Relaxed structures: amorphous Hf58Al42 oxynitride with 26% N

A learned potential made each cell by melting and quenching, and DFT then relaxed it at 0 K.

A cell of the glass, with its volume free (Al16Hf22N16O44), relaxed in r2SCAN+rVV10:
98
Lattice="10.5197 0 0 0 10.5197 0 0 0 10.5197" pbc="T T T"
O 4.996 0.76 0.177
O 8.961 3.002 0.204
N 4.97 5.753 0.181
Al 5.184 9.475 0.211
Al 2.68 3.363 0.251
O 9.645 5.456 0.386
O 2.027 4.987 0.463
Hf 6.84 7.107 0.454
N 8.867 8.124 0.596
O 1.16 7.365 0.836
O 8.159 0.626 0.869
Hf 10.372 1.492 0.981
Al 8.341 4.408 1.214
Hf 2.27 9.076 1.306
N 3.951 3.116 1.556
O 6.861 3.333 1.561
Al 5.472 4.558 1.61
Al 4.5 1.392 1.823
N 5.815 8.561 1.776
Hf 0.5 5.35 1.875
N 7.275 5.839 1.906
N 0.571 10.212 1.941
O 0.657 3.125 2.001
Al 7.427 1.716 2.088
O 3.188 0.265 2.247
Hf 9.732 8.653 2.438
O 9.303 4.386 2.85
O 9.077 1.697 2.923
N 5.945 0.998 2.969
Al 3.326 3.989 3.05
N 4.637 5.301 3.078
Hf 4.764 7.432 3.213
N 2.688 8.262 3.189
Al 6.441 9.694 3.17
O 1.891 5.012 3.346
N 10.238 6.831 3.25
O 8.225 9.588 3.371
Al 10.216 2.956 3.548
Hf 8.157 5.887 3.82
Hf 1.897 10.385 3.809
O 1.061 1.78 4.223
Hf 1.806 6.78 4.383
N 3.807 2.998 4.522
O 7.183 4.235 4.544
O 6.309 6.652 4.549
N 5.383 9.093 4.583
O 0.272 9.535 4.559
Hf 9.206 0.529 4.852
Hf 5.226 1.25 5.056
Hf 5.152 4.71 5.067
O 9.398 2.757 5.216
Al 2.421 2.234 5.341
N 3.635 6.431 5.413
O 3.089 0.504 5.46
N 7.339 1.071 5.523
O 8.823 6.327 5.733
Al 7.544 2.978 5.765
O 0.572 4.646 5.834
O 8.698 9.359 5.986
O 5.73 2.936 6.1
Hf 5.198 7.718 6.092
N 1.051 7.397 6.217
Al 10.389 6.046 6.502
O 10.294 0.712 6.601
Al 0.044 3.144 6.553
Hf 0.038 9.164 6.797
O 5.193 0.107 6.897
O 1.713 2.533 6.866
O 5.79 5.536 6.945
Hf 7.123 10.074 6.985
O 6.854 7.977 7.242
O 3.684 8.484 7.218
Al 3.427 10.231 7.244
O 8.004 3.875 7.274
Al 2.601 7.043 7.256
Hf 7.696 6.081 7.401
O 1.657 9.979 7.688
O 9.668 5.96 8.115
O 10.158 2.776 8.218
O 3.651 5.979 8.317
O 7.832 0.69 8.455
O 3.377 1 8.467
Hf 1.188 1.304 8.455
O 9.569 8.64 8.529
O 1.54 7.097 8.8
Hf 8.25 2.616 8.887
Hf 5.228 4.802 8.892
O 6.169 2.869 9.078
Al 4.674 1.869 9.289
O 3.753 3.41 9.349
O 7.176 5.792 9.328
O 10.217 0.492 9.709
Hf 10.239 7.047 9.74
O 6.587 9.055 9.72
Hf 8.494 9.806 9.962
Hf 3.047 6.607 10.165
O 1.556 2.053 10.353
N 3.621 8.572 10.451

A cell of the glass, with its volume free (Al16Hf23N16O46), relaxed in r2SCAN+rVV10:
101
Lattice="10.6348 0 0 0 10.6348 0 0 0 10.6348" pbc="T T T"
O 7.512 4.57 0.05
O 5.57 6.535 0.306
O 0.839 8.806 0.343
Al 8.485 2.815 0.38
O 2.848 7.122 0.49
Al 0.946 3.259 0.696
Hf 0.019 0.132 0.951
O 8.815 9.901 0.992
O 3.391 10.141 0.964
Hf 5.701 4.124 1.212
O 6.354 9.135 1.222
N 10.058 2.315 1.3
O 0.924 4.964 1.264
Al 2.467 5.769 1.645
O 9.266 6.475 1.589
O 7.329 2.807 1.791
O 4.778 2.266 1.927
N 3.859 4.726 1.904
Hf 2.309 8.645 1.918
Hf 5.011 0.212 1.964
O 1.837 2.483 2.054
Hf 5.72 7.306 2.134
Al 7.794 9.467 2.43
Al 3.358 3.15 2.655
O 6.314 5.405 2.807
O 0.856 9.907 2.753
N 4.145 8.26 2.94
Hf 10.515 5.915 3.007
N 1.762 6.923 2.981
O 6.808 0.283 3.078
O 7.32 7.886 3.181
Al 7.402 1.961 3.316
Hf 10.496 2.684 3.331
O 3.78 0.406 3.588
O 9.038 9.612 3.672
O 1.015 4.35 3.821
O 9.25 4.239 4.026
O 8.967 1.529 4.083
Al 0.054 9.117 4.26
O 3.449 3.246 4.46
N 10.007 7.29 4.513
O 6.531 2.854 4.555
Hf 3.211 7.353 4.566
Hf 6.129 4.884 4.729
Al 8.13 7.536 4.717
O 1.126 1.935 4.799
Al 8.529 10.56 5.105
Hf 3.383 1.399 5.166
O 4.666 6.095 5.271
O 1.641 8.536 5.266
N 7.593 5.953 5.605
Hf 1.474 4.027 5.737
Al 8.858 4.58 5.796
N 7.387 8.824 5.846
N 2.226 5.935 5.948
N 10.184 10.135 5.866
O 4.205 8.834 6.019
Al 0.538 0.969 6.158
O 5.062 1.123 6.177
O 7.563 0.823 6.338
Al 6.431 2.322 6.331
Hf 0.349 6.893 6.285
Hf 5.914 9.88 6.626
O 5.505 3.938 6.674
N 10.454 4.895 6.704
N 2.241 0.593 6.799
O 7.991 3.365 6.817
Hf 3.908 5.276 7.106
Hf 2.562 9.307 7.072
O 2.797 3.505 7.227
O 9.308 7.622 7.218
N 0.006 2.148 7.426
Al 9.836 9.267 7.442
Hf 7.332 7.343 7.599
O 0.816 8.425 7.815
Hf 8.724 1.703 8.122
N 5.623 6.128 8.124
O 6.497 2.094 8.242
O 8.217 5.626 8.387
Hf 1.802 2.01 8.511
Hf 6.726 4.325 8.493
N 6.052 8.986 8.469
O 8.881 10.241 8.497
Al 10.445 4.397 8.557
O 3.021 6.347 8.625
N 3.096 8.957 9.033
O 3.674 1.273 9.174
O 9.139 3.414 9.31
O 10.624 6.059 9.412
Hf 4.67 7.458 9.392
Al 5.275 1.836 9.516
O 1.152 3.623 9.577
Hf 1.521 7.499 9.603
O 8.032 7.903 9.725
O 5.276 3.568 9.895
N 1.196 0.728 10.033
Al 2.864 10.517 9.98
O 8.189 1.298 10.082
Hf 7.386 9.938 10.061
Hf 8.767 6.215 10.35
O 5.797 0.59 10.632

A cell of the glass, with its volume free (Al16Hf22N16O44), relaxed in r2SCAN+rVV10:
98
Lattice="10.5807 0 0 0 10.5807 0 0 0 10.5807" pbc="T T T"
N 5.997 5.065 0.244
N 5.167 7.776 0.214
N 6.552 10.442 0.225
O 4.163 1.805 0.376
N 7.887 7.546 0.463
O 10.059 9.724 0.528
Hf 10.087 3.164 0.748
N 0.016 6.825 0.813
O 0.695 1.502 0.949
Al 6.553 8.788 0.935
Al 7.545 1.11 1.036
N 2.821 6.26 1.197
O 2.055 9.387 1.22
O 1.227 4.118 1.311
O 8.739 4.677 1.303
Al 7.021 4.248 1.607
Hf 4.971 6.297 1.591
O 4.231 3.953 1.753
Hf 1.545 7.671 2.047
N 6.727 2.452 2.088
Hf 8.745 6.57 2.05
Al 10.029 10.084 2.279
O 8.494 0.383 2.382
Hf 4.661 1.926 2.387
Hf 2.543 4.674 2.648
O 6.636 8.628 2.705
Al 0.932 2.056 2.84
O 9.858 2.719 2.767
N 6.71 5.673 2.759
O 2.665 1.685 2.867
O 10.23 8.443 3.006
O 4.544 10.56 3.048
O 0.558 0.372 3.383
O 1.555 6.149 3.624
O 4.17 6.055 3.641
Hf 8.212 2.04 3.736
O 2.361 8.622 3.801
O 1.421 3.513 4.016
Hf 2.515 0.016 4.066
O 9.067 6.591 4.11
Hf 5.966 9.681 4.179
O 4.624 3.033 4.279
Hf 5.719 4.834 4.347
O 7.751 3.841 4.387
O 6.639 0.974 4.746
Al 10.272 7.773 4.703
Al 8.263 5.391 5.097
Hf 3.144 7.227 5.104
O 4.846 8.43 5.31
O 3.892 0.565 5.447
O 9.111 1.237 5.368
Hf 1.171 4.813 5.51
O 0.979 6.927 5.714
O 1.359 0.4 5.946
Al 4.603 2.172 5.874
N 6.643 5.723 5.886
O 9.705 5.061 6.03
O 7.122 9.202 6.027
N 10.048 8.848 6.128
Al 10.197 0.117 6.218
N 3.044 5.447 6.202
O 6.059 2.953 6.578
Hf 7.372 1.164 6.742
O 2.752 8.746 6.69
Al 5.572 8.986 6.921
O 0.853 3.633 7.118
Al 8.51 8.908 7.08
O 3.409 2.28 7.204
Hf 2.927 0.203 7.331
Al 6.381 4.593 7.278
N 5.528 0.195 7.523
O 8.848 0.014 7.586
Hf 1.157 7.823 7.575
O 8.503 2.636 7.748
Hf 9.629 4.519 7.948
Al 3.415 5.519 7.995
Al 2.037 2.89 8.18
O 5.302 7.855 8.213
O 5.101 5.159 8.38
O 8.166 7.865 8.443
N 7.695 4.871 8.645
O 10.538 6.413 8.605
O 1.585 1.257 8.677
N 2.608 6.952 8.911
O 0.519 9.183 8.893
Al 7.594 3.075 9.206
N 2.781 4.195 9.23
O 5.95 2.487 9.283
N 3.363 9.967 9.313
Hf 6.626 6.655 9.408
Al 3.927 8.178 9.444
Hf 5.133 0.536 9.593
O 0.042 4.025 9.619
Hf 9.632 8.04 10.007
Hf 4.557 3.721 10.18
Hf 1.452 5.624 10.206
Hf 1.376 10.506 10.29
O 8.438 2.221 10.513

A cell of the glass, with its volume free (Al17Hf21N15O45), relaxed in r2SCAN+rVV10:
98
Lattice="10.5317 0 0 0 10.5317 0 0 0 10.5317" pbc="T T T"
O 0.632 3.485 0.045
Hf 8.852 3.325 0.059
Hf 0.695 1.327 0.256
Hf 6.47 10.054 0.369
O 2.371 0.023 0.55
Al 9.508 9.214 0.63
O 2.551 8.107 0.849
Hf 3.913 1.431 0.917
O 6.843 3.359 0.93
O 2.362 5.133 0.891
O 9.292 7.521 0.97
N 9.608 4.978 1.24
O 5.112 5.765 1.193
O 5.809 8.267 1.306
O 8.227 10.19 1.403
N 9.736 2.13 1.652
N 2.161 2.335 1.72
O 0.121 10.014 1.808
Al 3.741 4.947 1.937
O 5.49 0.595 1.996
Hf 0.517 3.713 2.17
Al 8.81 6.28 2.194
Hf 1.849 9.209 2.406
Al 6.313 3.906 2.497
O 4.529 3.473 2.565
O 7.156 5.599 2.623
Hf 5.617 7.064 2.915
Hf 9.283 0.572 2.981
O 3.812 6.123 3.353
O 1.209 7.708 3.531
N 2.452 0.14 3.658
Al 5.839 0.111 3.657
O 8.971 6.843 3.817
Hf 3.164 2.194 3.938
O 7.554 0.453 4.048
N 1.753 3.871 4.047
O 9.612 4.169 4.015
O 5.544 8.858 3.976
O 6.805 3.482 4.104
O 10.398 1.632 4.493
N 9.812 9.624 4.579
N 4.983 1.354 4.684
Hf 7.987 5.144 4.809
O 6.318 6.518 4.794
Al 0.241 3.308 5.04
Hf 2.902 5.283 4.999
Hf 10.427 7.544 5.027
Hf 1.069 0.09 5.249
O 4.162 3.824 5.399
Al 5.756 2.999 5.556
O 2.6 1.561 5.925
Hf 8.38 10.4 5.875
Hf 5.571 7.901 6.022
N 1.442 6.331 6.123
O 1.051 8.837 6.244
O 3.791 8.907 6.171
Hf 4.561 0.356 6.43
O 6.914 4.211 6.398
N 9.081 5.972 6.459
O 3.986 6.468 6.579
N 6.474 9.74 6.564
Al 2.448 7.837 6.786
O 8.359 1.624 6.906
N 0.364 3.366 6.863
O 5.588 1.968 7.175
N 0.451 0.57 7.285
O 9.035 9.072 7.42
Hf 0.189 5.3 7.482
Al 2.014 1.488 7.623
Al 9.939 2.02 7.673
O 6.703 7.293 7.651
O 3.177 0.159 7.942
Hf 7.517 5.291 7.968
Al 7.038 1.65 8.113
Al 0.208 9.426 8.052
Al 4.078 5.791 8.206
Al 7.385 9.035 8.156
O 1.781 8.388 8.467
O 2.548 5.015 8.796
O 9.298 4.624 8.917
N 5.564 5.141 8.893
O 7.278 0.197 9.043
O 7.222 3.094 9.079
N 4.004 7.404 9.247
O 2.087 2.095 9.261
O 0.262 6.574 9.308
O 9.661 1.869 9.413
Hf 3.303 9.479 9.589
O 7.198 8.472 9.822
O 10.418 9.793 9.799
N 4.779 0.187 10.044
Al 5.807 3.736 9.995
O 7.677 5.963 10.021
Hf 2.126 6.738 10.046
Al 2.372 3.679 10.1
Hf 5.872 6.917 10.14
Al 9.431 6.081 10.283
O 4.178 3.185 10.394
